Relaxed point defects in La3BiO6 (R-3)

Each is one defect in a periodic cell, named by the atoms that it adds and removes. Nearby atoms may have rearranged, and its site needn't be the most stable one. Unless it was free, the lattice is the bulk crystal's, which may come from another functional.

One interstitial Al atom (AlBi6La18O36, charge +2, atomic moments summing to 0.7 μB), loosely relaxed in r2SCAN:
61
Lattice="5.1265 -8.8793 0 -5.1265 -8.8793 0 0 0 -11.9497" pbc="T T T"
O 2.123 -12.157 -11.285
O -1.348 -13.475 -11.055
O -0.949 -9.686 -11.121
O 3.343 -8.53 -10.641
La 0.962 -8.146 -10.511
La -2.507 -5.484 -10.537
La 1.48 -3.956 -10.496
O -3.962 -7.382 -10.392
Bi -0.107 -11.829 -9.952
O 0.682 -1.58 -9.897
La 3.334 -10.86 -9.827
O -0.744 -4.2 -9.697
La -0.956 -15.391 -9.484
La -2.459 -8.939 -9.536
O 1.794 -6.145 -9.549
O -1.024 -7.159 -9.295
O 0.809 -13.659 -8.9
O 1.319 -10.059 -8.933
Al 0.691 -1.888 -8.161
O 1.655 -3.327 -8.112
Bi 0.12 -5.727 -7.914
O -3.377 -9.544 -7.38
O -0.918 -1.823 -7.446
O -0.752 -15.825 -7.152
La 1.017 -14.142 -6.564
La 1.56 -9.818 -6.595
O 0.737 -7.551 -6.593
O -1.744 -5.672 -6.483
La -2.476 -11.665 -6.083
Bi -0.005 -17.654 -5.873
O -0.615 -10.094 -5.717
O 1.113 -4.659 -5.74
O 1.84 -12.044 -5.636
La -1.432 -7.882 -5.533
O -0.959 -13.367 -5.411
La 2.596 -6.346 -5.385
La -0.927 -3.571 -5.408
O -3.775 -7.247 -4.938
O 3.017 -8.742 -4.824
O 0.838 -1.877 -4.777
Bi 0.138 -11.83 -3.972
O -1.199 -7.607 -3.254
O -0.815 -3.906 -3.128
O 2.308 -6.262 -3.032
O 0.719 -13.502 -2.564
O -1.732 -11.605 -2.555
La -3.467 -6.866 -2.563
La 0.998 -2.342 -2.493
O 1.161 -10.408 -2.415
La 2.653 -8.556 -2.417
Bi 0.072 -5.912 -2.066
La 2.584 -12.206 -1.579
O -3.286 -9.089 -1.635
La -1.506 -13.824 -1.492
La -0.926 -9.459 -1.534
O -0.527 -16.11 -1.38
O 4.079 -10.283 -1.417
O 0.812 -7.816 -0.897
O -2.005 -5.717 -0.94
O 1.304 -4.234 -0.907
Bi -5.029 -8.821 -0.042

One interstitial P atom (Bi6La18O36P, charge -3), loosely relaxed in r2SCAN:
61
Lattice="5.1265 -8.8793 0 -5.1265 -8.8793 0 0 0 -11.9497" pbc="T T T"
O -1.232 -13.489 -11.165
O 2.069 -12.065 -11.132
O -0.831 -9.935 -11.146
O 3.304 -8.65 -10.62
O -4.018 -7.414 -10.621
O 0.712 -1.686 -10.596
La 0.954 -8.319 -10.495
La -2.546 -5.551 -10.489
La 1.589 -3.894 -10.505
Bi 0.005 -11.834 -10.008
O 1.745 -6.198 -9.669
O -1.127 -7.314 -9.623
O -0.638 -4.25 -9.63
La -0.985 -15.415 -9.439
La 3.638 -10.855 -9.393
La -2.652 -9.195 -9.392
O 0.888 -13.784 -8.888
O -2.139 -11.622 -8.888
O 1.274 -10.108 -8.87
Bi 0.001 -5.927 -8.092
P -0.018 -17.652 -7.692
O -1.255 -14.878 -7.256
O 3.404 -11.235 -7.157
O -2.175 -9.268 -7.175
O 0.705 -7.585 -6.554
O -1.791 -5.742 -6.553
La 0.877 -14.217 -6.549
La -2.453 -11.5 -6.53
La 1.578 -9.899 -6.53
O 1.064 -4.501 -6.519
La -1.433 -7.924 -5.52
La 2.427 -6.188 -5.525
La -1.01 -3.725 -5.514
O 1.695 -12.265 -5.371
O -1.183 -13.151 -5.251
O -0.508 -10.186 -5.314
Bi 0.001 -0.029 -5.2
O 2.821 -8.631 -4.858
O -3.774 -7.044 -4.856
O 0.953 -2.142 -4.891
Bi 0.03 -11.849 -3.94
O -1.228 -7.581 -3.12
O 2.054 -6.158 -3.121
O -0.833 -4.02 -3.118
La 2.571 -8.518 -2.467
La -3.528 -6.848 -2.463
La 0.971 -2.39 -2.503
O 0.702 -13.548 -2.291
O -1.812 -11.581 -2.343
O 1.146 -10.383 -2.266
Bi 0.005 -5.919 -1.974
O 4.029 -10.312 -1.666
O -0.682 -16.083 -1.643
O -3.326 -9.129 -1.649
La -1.551 -13.853 -1.518
La 2.535 -12.167 -1.476
La -0.971 -9.491 -1.498
O 0.828 -7.856 -0.858
O -2.09 -5.669 -0.852
O 1.273 -4.208 -0.876
Bi -5.121 -8.879 -0.026

One interstitial P atom (Bi6La18O36P, charge -1), loosely relaxed in r2SCAN:
61
Lattice="5.1265 -8.8793 0 -5.1265 -8.8793 0 0 0 -11.9497" pbc="T T T"
O 1.938 -12.207 -11.243
O -1.244 -13.653 -11.078
O -0.932 -9.808 -11.055
O 0.779 -1.697 -10.829
O 3.304 -8.595 -10.528
La -2.562 -5.631 -10.489
La 1.587 -3.93 -10.475
La 0.903 -8.258 -10.411
O -4.034 -7.497 -10.299
Bi -0.076 -11.896 -9.978
La 3.474 -10.946 -9.914
O -0.684 -4.288 -9.893
La -2.704 -9.266 -9.39
O -1.145 -7.337 -9.351
O 1.837 -6.204 -9.447
La -0.952 -15.516 -9.335
O 1.284 -10.167 -8.964
O 0.789 -13.752 -8.829
O -2.1 -11.588 -8.79
Bi 0.018 -5.835 -7.99
P -0.133 -1.566 -7.568
O 3.502 -11.281 -7.488
O -0.675 -15.818 -6.934
O -3.011 -9.037 -6.936
O 0.755 -7.538 -6.658
La 1.576 -9.864 -6.601
La 1.068 -14.089 -6.459
La -2.563 -11.47 -6.409
O -1.662 -5.601 -6.44
O 1.176 -4.576 -6.27
O -0.561 -10.134 -5.686
Bi -5.016 -8.736 -5.641
O -1.052 -13.261 -5.501
La -1.433 -7.876 -5.523
La 2.578 -6.277 -5.473
La -0.846 -3.574 -5.377
O 1.817 -12.033 -5.323
O 2.878 -8.736 -4.898
O -3.549 -6.871 -4.861
O 1.006 -2.093 -4.574
Bi -0.013 -11.795 -3.993
O -1.184 -7.686 -3.162
O 2.036 -6.229 -3.147
O -0.803 -4.02 -3.061
O 0.668 -13.483 -2.55
La -3.502 -6.858 -2.564
La 2.571 -8.586 -2.52
O 1.106 -10.444 -2.409
La 0.997 -2.426 -2.319
O -1.767 -11.637 -2.234
Bi 0.038 -5.996 -1.969
O -0.659 -16.112 -1.807
La 2.502 -12.244 -1.577
O -3.335 -9.104 -1.589
La -1.521 -13.914 -1.485
O 3.981 -10.31 -1.412
La -0.977 -9.508 -1.44
O -2.175 -5.732 -0.866
O 0.849 -7.902 -0.828
O 1.334 -4.391 -0.826
Bi 0.035 -17.686 -0.084

One interstitial P atom (Bi6La18O36P, charge +1), loosely relaxed in r2SCAN:
61
Lattice="5.1265 -8.8793 0 -5.1265 -8.8793 0 0 0 -11.9497" pbc="T T T"
Bi -0.009 -0.035 -11.893
O -1.294 -13.614 -11.16
O 1.806 -12.117 -11.088
O -0.927 -9.939 -11.099
La 1.469 -4.032 -10.65
La -2.655 -5.717 -10.57
La 0.926 -8.403 -10.518
O 3.311 -8.75 -10.409
O 0.681 -1.751 -10.442
O -4.059 -7.618 -10.175
O -0.861 -4.404 -10.052
Bi 0.002 -11.927 -9.954
O 1.696 -6.271 -9.602
La -1.031 -15.449 -9.46
La 3.567 -11 -9.451
O -1.13 -7.406 -9.483
La -2.631 -9.308 -9.331
O 0.799 -13.809 -8.878
O 1.22 -10.237 -8.863
O -2.45 -11.928 -8.462
Bi -0.063 -5.912 -8.209
P 1.167 -3.251 -7.821
O 3.706 -10.452 -7.162
O -0.841 -15.732 -7.132
O -2.685 -9.065 -6.996
La 1.562 -9.705 -6.563
O 0.748 -7.4 -6.581
La 0.977 -14.109 -6.526
O 1.345 -4.314 -6.525
O -1.741 -5.486 -6.445
Bi 0.01 -17.679 -6.051
La -2.344 -11.172 -5.838
O 1.811 -11.988 -5.619
La -1.447 -7.699 -5.484
La 2.61 -6.2 -5.502
La -1.024 -3.409 -5.484
O -1.002 -13.218 -5.395
O -0.45 -9.92 -5.242
O 3.17 -8.56 -4.882
O -3.859 -7.133 -4.913
O 0.743 -1.772 -4.716
Bi 0.207 -11.825 -3.895
O 2.07 -6.229 -3.191
O -0.898 -3.907 -3.176
O -1.309 -7.592 -3.118
O -1.801 -11.562 -2.68
La 2.614 -8.538 -2.505
La -3.621 -6.912 -2.547
O 0.696 -13.517 -2.402
La 0.906 -2.337 -2.442
O 1.163 -10.439 -2.29
Bi -0.045 -5.972 -2.036
La -1.564 -13.863 -1.586
O -0.716 -16.11 -1.54
La -1.002 -9.498 -1.519
O -3.357 -9.136 -1.524
La 2.549 -12.223 -1.418
O 4.003 -10.312 -1.405
O 1.302 -4.236 -0.987
O 0.779 -7.85 -0.894
O -2.156 -5.738 -0.92

One interstitial P atom (Bi6La18O36P, charge +3), loosely relaxed in r2SCAN:
61
Lattice="5.1265 -8.8793 0 -5.1265 -8.8793 0 0 0 -11.9497" pbc="T T T"
O 2.05 -12.225 -11.268
O -1.279 -13.44 -11.085
O -0.95 -9.843 -11.081
O 3.226 -8.417 -10.734
La 0.797 -8.035 -10.548
O -4.032 -7.42 -10.46
La -2.611 -5.588 -10.489
La 1.641 -3.92 -10.504
Bi -0.148 -11.826 -9.967
La 3.076 -10.609 -10.046
O 1.766 -6.016 -9.585
La -0.981 -15.411 -9.48
O -1.184 -7.191 -9.487
O 0.408 -1.583 -9.465
La -2.568 -9.119 -9.349
O -0.543 -3.774 -9.011
O 0.79 -13.771 -8.861
O -2.06 -11.585 -8.857
O 1.232 -9.901 -8.93
P 0.04 -2.497 -8.194
Bi 0.081 -5.963 -7.741
O 3.827 -10.743 -7.591
O -0.746 -15.863 -7.149
O -2.898 -9.11 -7.054
La 1.026 -14.188 -6.554
La 1.588 -9.858 -6.54
La -2.519 -11.557 -6.446
O 0.733 -7.619 -6.427
O -1.706 -5.739 -6.362
O 1.16 -4.684 -6.214
Bi -5.014 -8.818 -5.969
O -1.012 -13.306 -5.559
O 1.873 -12.09 -5.584
O -0.577 -10.218 -5.558
La -1.493 -8.014 -5.422
La 2.669 -6.335 -5.389
La -0.919 -3.63 -5.373
O 3.102 -8.745 -4.863
O -3.908 -7.305 -4.858
O 0.856 -1.996 -4.84
Bi 0.041 -11.879 -4.031
O -1.264 -7.649 -3.105
O 2.273 -6.291 -3.055
O -0.82 -3.982 -3.139
O 0.676 -13.61 -2.489
O -1.764 -11.665 -2.507
La 2.633 -8.632 -2.46
La -3.513 -6.915 -2.504
La 0.987 -2.413 -2.521
O 1.129 -10.456 -2.447
Bi 0.012 -6.006 -2.015
La 2.525 -12.279 -1.602
O -3.352 -9.17 -1.582
La -1.52 -13.887 -1.505
La -0.953 -9.564 -1.501
O 4.025 -10.358 -1.383
O -0.552 -16.226 -1.349
O 0.77 -7.883 -0.92
O -2.012 -5.745 -0.864
O 1.302 -4.24 -0.809
Bi -5.027 -8.89 -0.068

One interstitial P atom (Bi6La18O36P, charge -2, atomic moments summing to 0.7 μB), loosely relaxed in r2SCAN:
61
Lattice="5.1265 -8.8793 0 -5.1265 -8.8793 0 0 0 -11.9497" pbc="T T T"
O 2.059 -12.227 -11.203
O -1.307 -13.834 -11.045
O -0.995 -9.634 -11.041
O 0.752 -1.721 -10.87
O 3.314 -8.601 -10.627
La 0.894 -8.212 -10.453
La -2.542 -5.637 -10.508
La 1.635 -3.957 -10.482
O -4.02 -7.534 -10.405
La 3.518 -10.939 -9.931
O -0.637 -4.308 -9.844
Bi -0.012 -11.882 -9.563
La -0.945 -15.571 -9.386
La -2.721 -9.247 -9.415
O 1.83 -6.226 -9.385
O -1.154 -7.313 -9.313
O 1.352 -10.013 -9.012
O 0.87 -13.973 -8.875
O -2.214 -11.573 -8.827
Bi 0.005 -5.823 -7.994
P -0.132 -1.523 -7.558
O 3.493 -11.229 -7.487
O -0.682 -15.818 -6.915
O -3 -9.031 -6.939
La 1.53 -9.882 -6.611
O 0.729 -7.549 -6.618
La 1.053 -14.051 -6.489
La -2.554 -11.459 -6.411
O -1.68 -5.554 -6.426
O 1.179 -4.554 -6.269
Bi 0.084 -17.577 -5.64
O -0.586 -10.114 -5.599
O -1.068 -13.265 -5.484
La -1.454 -7.853 -5.531
La 2.557 -6.27 -5.487
La -0.852 -3.545 -5.384
O 1.814 -12.019 -5.296
O 2.885 -8.762 -4.925
O -3.568 -6.827 -4.872
O 1.033 -2.122 -4.577
Bi -0.02 -11.806 -3.96
O -1.192 -7.676 -3.174
O 2.038 -6.238 -3.173
O -0.81 -4.017 -3.075
La -3.505 -6.856 -2.579
O 0.667 -13.49 -2.501
La 2.563 -8.601 -2.549
O 1.096 -10.452 -2.398
La 1.009 -2.436 -2.331
O -1.759 -11.653 -2.201
Bi 0.037 -6 -2.006
O -0.666 -16.123 -1.852
O -3.325 -9.112 -1.641
La 2.5 -12.246 -1.548
O 3.977 -10.32 -1.482
La -1.513 -13.936 -1.429
La -0.988 -9.514 -1.412
O 0.857 -7.896 -0.874
O -2.155 -5.747 -0.894
O 1.329 -4.399 -0.839
Bi -5.09 -8.817 -0.132

One interstitial P atom (Bi6La18O36P, atomic moments summing to 0.6 μB), loosely relaxed in r2SCAN:
61
Lattice="5.1265 -8.8793 0 -5.1265 -8.8793 0 0 0 -11.9497" pbc="T T T"
O 2.02 -12.183 -11.182
O -1.232 -13.628 -11.097
O -0.851 -9.936 -11.098
O 0.709 -1.755 -10.747
O 3.335 -8.663 -10.519
La -2.566 -5.65 -10.48
La 1.6 -3.97 -10.493
La 0.948 -8.314 -10.442
O -4.035 -7.515 -10.354
Bi -0.056 -11.924 -9.981
La 3.521 -10.975 -9.797
O -0.678 -4.292 -9.689
La -2.632 -9.279 -9.453
O -1.112 -7.366 -9.502
O 1.847 -6.243 -9.483
La -0.944 -15.542 -9.325
O 1.333 -10.21 -8.902
O 0.787 -13.846 -8.837
O -2.122 -11.626 -8.819
Bi -0.002 -5.899 -8.039
P 0.02 -0.969 -7.507
O 3.809 -10.799 -7.299
O -2.782 -9.088 -7.095
O -0.801 -15.806 -6.864
La 1.5 -9.855 -6.563
O 0.708 -7.578 -6.573
La 0.992 -14.149 -6.493
O -1.729 -5.631 -6.524
La -2.525 -11.458 -6.448
O 1.109 -4.495 -6.416
O -1.12 -13.232 -5.5
O 1.832 -12.065 -5.542
O -0.614 -10.171 -5.505
La -1.459 -7.893 -5.521
La 2.48 -6.228 -5.489
La -0.943 -3.656 -5.404
Bi -0.03 -17.555 -5.237
O 2.84 -8.748 -4.884
O -3.599 -6.939 -4.86
O 0.818 -2.045 -4.746
Bi 0.013 -11.847 -3.992
O -1.189 -7.639 -3.121
O 2.034 -6.227 -3.146
O -0.82 -4.06 -3.104
O 0.692 -13.529 -2.461
O -1.762 -11.639 -2.47
La 2.554 -8.579 -2.482
La -3.501 -6.866 -2.497
O 1.104 -10.462 -2.401
La 0.983 -2.43 -2.415
Bi 0.026 -6 -1.963
O -0.672 -16.118 -1.743
O -3.323 -9.161 -1.6
La -1.518 -13.91 -1.512
La 2.515 -12.243 -1.535
O 4.006 -10.331 -1.498
La -0.963 -9.536 -1.482
O 1.359 -4.297 -0.865
O 0.845 -7.929 -0.834
O -2.145 -5.726 -0.844
Bi -5.098 -8.864 -0.077

One interstitial P atom (Bi6La18O36P, charge +2, atomic moments summing to 0.6 μB), loosely relaxed in r2SCAN:
61
Lattice="5.1265 -8.8793 0 -5.1265 -8.8793 0 0 0 -11.9497" pbc="T T T"
O 2.08 -12.212 -11.239
O -1.265 -13.464 -11.12
O -0.927 -9.823 -11.079
O 3.22 -8.435 -10.686
La 0.817 -8.051 -10.543
La -2.593 -5.599 -10.47
La 1.656 -3.894 -10.526
O -3.968 -7.445 -10.326
Bi -0.129 -11.83 -9.982
La 3.133 -10.607 -10.019
O 1.772 -6.008 -9.587
La -0.964 -15.42 -9.493
O -1.141 -7.185 -9.448
La -2.555 -9.121 -9.331
O 0.392 -1.484 -9.244
O -0.51 -3.745 -9.042
O 0.791 -13.745 -8.855
O -2.053 -11.596 -8.85
O 1.234 -9.943 -8.928
P 0.023 -2.518 -8.108
Bi 0.096 -5.949 -7.758
O 3.776 -10.842 -7.497
O -0.734 -15.875 -7.168
O -2.894 -9.132 -7.021
La 1.022 -14.185 -6.552
La 1.585 -9.885 -6.535
O 0.744 -7.627 -6.473
La -2.507 -11.575 -6.419
O -1.704 -5.732 -6.377
O 1.172 -4.696 -6.178
Bi -4.994 -8.821 -5.987
O -1.006 -13.332 -5.552
O -0.573 -10.208 -5.583
O 1.866 -12.111 -5.519
La -1.473 -8.007 -5.432
La 2.666 -6.347 -5.403
La -0.912 -3.647 -5.333
O 3.079 -8.748 -4.899
O -3.893 -7.294 -4.911
O 0.859 -2.002 -4.817
Bi 0.038 -11.871 -3.999
O -1.241 -7.66 -3.127
O 2.099 -6.246 -3.11
O -0.83 -3.989 -3.099
O 0.681 -13.552 -2.511
O -1.778 -11.656 -2.481
La 2.631 -8.61 -2.505
La -3.551 -6.893 -2.542
La 0.982 -2.415 -2.478
O 1.11 -10.473 -2.445
Bi 0.012 -6.017 -1.997
O -0.646 -16.135 -1.76
O -3.338 -9.142 -1.676
La 2.521 -12.269 -1.578
La -1.547 -13.917 -1.546
La -0.96 -9.553 -1.495
O 4.011 -10.313 -1.449
O 0.784 -7.897 -0.91
O -2.109 -5.746 -0.83
O 1.292 -4.285 -0.806
Bi -4.961 -8.908 -0.114

One interstitial Fe atom (Bi6FeLa18O36, charge +2, atomic moments summing to 3.9 μB), loosely relaxed in r2SCAN:
61
Lattice="5.1265 -8.8793 0 -5.1265 -8.8793 0 0 0 -11.9497" pbc="T T T"
Bi 5.078 -8.882 -11.931
O 2.098 -12.19 -11.182
O -0.67 -9.941 -11.165
O -1.336 -13.566 -11.141
La -2.542 -5.695 -10.509
La 1.504 -3.915 -10.469
La 1.083 -8.282 -10.413
O -4.066 -7.588 -10.256
O 0.562 -1.627 -10.173
Bi 0.002 -11.891 -10.034
O 3.533 -8.658 -9.706
La -2.39 -9.313 -9.64
O -1.014 -7.426 -9.618
O 1.774 -6.125 -9.481
O -0.723 -4.376 -9.548
La -0.993 -15.211 -9.365
La 3.382 -11.172 -9.436
O -2.057 -11.627 -8.9
O 0.903 -13.773 -8.802
O 1.184 -10.242 -8.847
Fe -0.006 -0.184 -8.626
Bi -0.024 -5.945 -7.954
O -3.562 -9.192 -7.477
O 3.914 -10.431 -7.158
O -0.796 -15.859 -7.03
La -2.591 -11.48 -6.567
La 1.524 -9.797 -6.52
O 1.073 -4.497 -6.521
La 0.979 -14.18 -6.432
O 0.666 -7.56 -6.398
O -1.778 -5.643 -6.399
O -0.798 -10.098 -5.722
Bi 5.042 -8.845 -5.725
O -1.152 -13.215 -5.545
O 1.794 -12.037 -5.534
La 2.491 -6.228 -5.451
La -0.958 -3.549 -5.453
La -1.526 -7.871 -5.391
O 2.923 -8.602 -4.811
O -3.775 -7.161 -4.8
O 0.87 -2.005 -4.811
Bi -0.053 -11.797 -4.031
O -1.263 -7.643 -3.099
O 2.074 -6.152 -3.104
O -0.779 -4.023 -3.126
O 0.65 -13.486 -2.603
O 1.112 -10.413 -2.459
La 2.589 -8.53 -2.479
La -3.566 -6.852 -2.461
La 0.977 -2.369 -2.471
O -1.776 -11.556 -2.433
Bi 0.024 -5.899 -1.954
La 2.51 -12.201 -1.554
O -0.638 -16.101 -1.5
La -1.56 -13.831 -1.515
O 4.038 -10.306 -1.541
La -0.895 -9.482 -1.478
O -3.38 -9.127 -1.24
O -2.165 -5.683 -0.885
O 1.26 -4.207 -0.851
O 0.935 -7.893 -0.778

One interstitial Fe atom (Bi6FeLa18O36, charge +4, atomic moments summing to 3.8 μB), loosely relaxed in r2SCAN:
61
Lattice="5.1265 -8.8793 0 -5.1265 -8.8793 0 0 0 -11.9497" pbc="T T T"
O -1.246 -13.448 -11.081
O 1.766 -12.122 -11.114
O -0.926 -9.926 -11.044
La 1.587 -4.043 -10.668
O 3.283 -8.574 -10.601
La 0.883 -8.203 -10.552
La -2.58 -5.601 -10.45
O -3.995 -7.453 -10.4
Bi -0.068 -11.89 -9.94
O 0.512 -1.706 -9.789
La 3.237 -10.77 -9.736
O 1.762 -6.137 -9.648
La -0.971 -15.454 -9.481
La -2.604 -9.168 -9.366
O -1.132 -7.252 -9.449
O -0.572 -4.093 -9.356
O 0.811 -13.792 -8.871
O 1.262 -9.999 -8.824
O -2.712 -11.627 -8.591
Fe 0.531 -2.758 -8.258
Bi 0.001 -5.948 -7.976
O -0.897 -1.911 -7.457
O -0.752 -15.847 -7.137
O -2.878 -9.069 -7.022
O 0.855 -3.965 -6.91
La 1.004 -14.145 -6.549
La 1.593 -9.742 -6.483
O 0.775 -7.452 -6.355
O -1.712 -5.635 -6.439
La -2.362 -11.362 -6.192
Bi -4.965 -8.782 -5.964
O 1.845 -12 -5.711
O -1.08 -13.271 -5.543
O -0.496 -10.057 -5.45
La -1.464 -7.844 -5.414
La 2.689 -6.35 -5.417
La -1.014 -3.515 -5.419
O 3.133 -8.642 -4.841
O -3.869 -7.21 -4.848
O 0.897 -1.957 -4.8
Bi 0.129 -11.85 -3.944
O -1.288 -7.618 -3.083
O 2.278 -6.259 -3.116
O -0.853 -3.959 -3.126
O -1.72 -11.631 -2.585
O 0.731 -13.557 -2.463
La 2.632 -8.586 -2.451
La -3.515 -6.911 -2.474
La 0.98 -2.377 -2.514
O 1.155 -10.465 -2.433
Bi -0.005 -5.975 -2.029
La -1.492 -13.881 -1.556
La 2.551 -12.237 -1.506
La -0.962 -9.546 -1.487
O -3.334 -9.16 -1.545
O 4.034 -10.343 -1.39
O -0.583 -16.202 -1.326
O 1.349 -4.255 -0.951
O 0.783 -7.885 -0.917
O -1.993 -5.667 -0.809
Bi -5.063 -8.914 -0.025

One interstitial Fe atom (Bi6FeLa18O36, atomic moments summing to 2.1 μB), loosely relaxed in r2SCAN:
61
Lattice="5.1265 -8.8793 0 -5.1265 -8.8793 0 0 0 -11.9497" pbc="T T T"
O -1.234 -13.526 -11.09
O 1.719 -12.107 -11.147
O -0.913 -9.895 -11.012
O 0.673 -1.641 -10.775
La 1.498 -3.899 -10.551
O 3.294 -8.583 -10.491
La -2.554 -5.625 -10.47
La 0.903 -8.242 -10.403
O -4.014 -7.496 -10.253
O -0.758 -4.202 -9.952
Bi -0.013 -11.888 -9.922
La 3.456 -10.873 -9.789
O 1.799 -6.148 -9.497
La -0.97 -15.441 -9.432
La -2.673 -9.19 -9.376
O -1.099 -7.274 -9.366
O 1.29 -10.175 -8.919
O 0.835 -13.741 -8.824
O -2.987 -11.472 -8.513
Bi 0.077 -5.812 -7.952
Fe 0.391 -2.141 -7.888
O 3.784 -10.933 -7.321
O -0.692 -15.868 -7.132
O -2.799 -8.957 -6.957
O 0.78 -7.529 -6.736
La 1.066 -14.213 -6.48
La 1.651 -9.879 -6.549
O -1.672 -5.651 -6.412
La -2.47 -11.525 -6.191
Bi -4.875 -8.896 -6.095
O 1.189 -4.622 -6.142
O -0.501 -10.136 -5.58
O -0.99 -13.343 -5.52
La -1.354 -7.873 -5.465
La 2.626 -6.352 -5.465
O 1.848 -12.111 -5.415
La -0.892 -3.626 -5.351
O 2.817 -8.698 -4.85
O -3.683 -7.144 -4.901
O 0.907 -1.998 -4.706
Bi 0.09 -11.83 -3.972
O -1.193 -7.662 -3.096
O 2.01 -6.226 -3.124
O -0.839 -3.976 -3.035
La -3.537 -6.887 -2.579
O 0.719 -13.501 -2.519
La 2.576 -8.57 -2.521
O -1.783 -11.608 -2.419
O 1.116 -10.478 -2.393
La 0.969 -2.377 -2.381
Bi 0.036 -5.992 -1.951
O -0.676 -16.072 -1.811
La -1.524 -13.875 -1.53
La 2.515 -12.249 -1.494
O -3.333 -9.119 -1.549
O 3.991 -10.3 -1.377
La -0.971 -9.53 -1.431
O 1.349 -4.298 -0.894
O 0.812 -7.901 -0.806
O -2.21 -5.704 -0.839
Bi 0.025 -17.679 -0.063

One interstitial Fe atom (Bi6FeLa18O36, charge -2, atomic moments summing to 2 μB), loosely relaxed in r2SCAN:
61
Lattice="5.1265 -8.8793 0 -5.1265 -8.8793 0 0 0 -11.9497" pbc="T T T"
O -1.17 -13.465 -11.103
O 1.786 -12.082 -11.092
O -0.897 -9.959 -11
O 0.754 -1.642 -10.888
O 3.269 -8.52 -10.593
La 1.564 -3.946 -10.593
La 0.88 -8.187 -10.394
O -3.938 -7.429 -10.398
La -2.471 -5.592 -10.387
Bi 0.03 -11.896 -9.89
La 3.458 -10.746 -9.818
O -0.636 -4.045 -9.686
O 1.819 -6.133 -9.594
La -0.935 -15.43 -9.425
La -2.712 -9.234 -9.448
O -1.138 -7.311 -9.448
O 1.307 -10.087 -8.917
O 0.923 -13.748 -8.828
O -3.004 -11.661 -8.558
Fe 0.287 -2.672 -8.055
Bi 0.126 -5.792 -7.854
O 3.663 -11.091 -7.426
O -0.961 -15.316 -7.168
O -2.701 -9.051 -7.088
Bi 0.153 -0.294 -6.954
O 0.744 -7.572 -6.663
La 1.61 -9.877 -6.508
O -1.646 -5.613 -6.454
La 1.011 -14.17 -6.407
La -2.517 -11.524 -6.194
O 1.19 -4.707 -6.16
O -0.553 -10.168 -5.579
La -1.454 -7.873 -5.492
O 1.823 -12.086 -5.367
La 2.642 -6.389 -5.403
La -0.868 -3.554 -5.348
O -1.009 -13.258 -5.227
O -3.574 -6.924 -4.846
O 2.584 -8.722 -4.727
O 1.089 -2.378 -4.527
Bi 0.078 -11.777 -3.922
O -1.193 -7.709 -3.116
O 2.049 -6.214 -3.055
O -0.917 -3.949 -3.033
La -3.499 -6.843 -2.593
O 0.729 -13.469 -2.475
La 2.545 -8.566 -2.45
O -1.75 -11.613 -2.277
La 0.974 -2.411 -2.319
O 1.119 -10.433 -2.175
Bi 0.013 -5.988 -1.991
O -0.637 -16.062 -1.85
O -3.331 -9.089 -1.574
La -1.502 -13.884 -1.549
La 2.513 -12.223 -1.459
O 3.994 -10.294 -1.371
La -0.983 -9.522 -1.39
O 1.316 -4.371 -0.901
O 0.745 -7.819 -0.783
O -2.125 -5.663 -0.772
Bi 0.061 -17.638 -0.115

One interstitial Fe atom (Bi6FeLa18O36, charge -4, atomic moments summing to 2 μB), loosely relaxed in r2SCAN:
61
Lattice="5.1265 -8.8793 0 -5.1265 -8.8793 0 0 0 -11.9497" pbc="T T T"
O -1.917 -3.442 -11.358
O -1.343 -13.521 -11.078
O -0.998 -9.823 -11.023
O 0.77 -1.66 -10.918
O 3.262 -8.546 -10.598
O -3.993 -7.426 -10.498
La -2.445 -5.567 -10.469
La 1.485 -3.933 -10.53
La 0.875 -8.203 -10.438
Bi -0.022 -11.808 -9.893
La 3.406 -10.773 -9.734
O 1.762 -6.16 -9.627
La -0.95 -15.373 -9.479
La -2.727 -9.247 -9.487
O -1.158 -7.281 -9.527
O -0.518 -4.053 -9.124
O 1.028 -13.783 -8.902
O 1.302 -9.978 -8.868
O -3.177 -11.589 -8.535
Bi 0.076 -5.902 -7.857
Fe 0.184 -2.566 -7.934
O 3.561 -10.964 -7.268
O -1.057 -15.139 -7.246
O -2.628 -9.042 -7.127
Bi -4.91 -9.109 -6.872
La 0.977 -14.116 -6.468
La 1.53 -9.888 -6.464
O 0.7 -7.638 -6.456
O -1.676 -5.587 -6.451
La -2.483 -11.535 -6.274
O 1.155 -4.689 -6.263
La -1.506 -7.871 -5.455
O -0.622 -10.169 -5.431
La 2.612 -6.365 -5.429
La -0.872 -3.547 -5.373
O 1.787 -12.107 -5.311
O -1.041 -13.265 -5.214
O -3.632 -6.855 -4.87
O 2.693 -8.721 -4.777
O 1.162 -2.455 -4.529
Bi 0.034 -11.821 -3.868
O -1.225 -7.724 -3.122
O 2.047 -6.197 -3.092
O -0.884 -4.016 -3.072
La -3.562 -6.86 -2.593
La 2.538 -8.571 -2.51
O 0.67 -13.509 -2.392
La 0.985 -2.444 -2.334
O -1.756 -11.621 -2.204
O 1.1 -10.418 -2.189
Bi -0.019 -5.998 -2.002
O -0.686 -16.059 -1.79
O 4.027 -10.244 -1.649
O -3.356 -9.104 -1.606
La -1.548 -13.896 -1.477
La 2.578 -12.235 -1.51
La -1.001 -9.501 -1.401
O -2.163 -5.846 -0.895
O 1.263 -4.398 -0.87
O 0.763 -7.835 -0.814
Bi 0.015 -17.689 -0.134
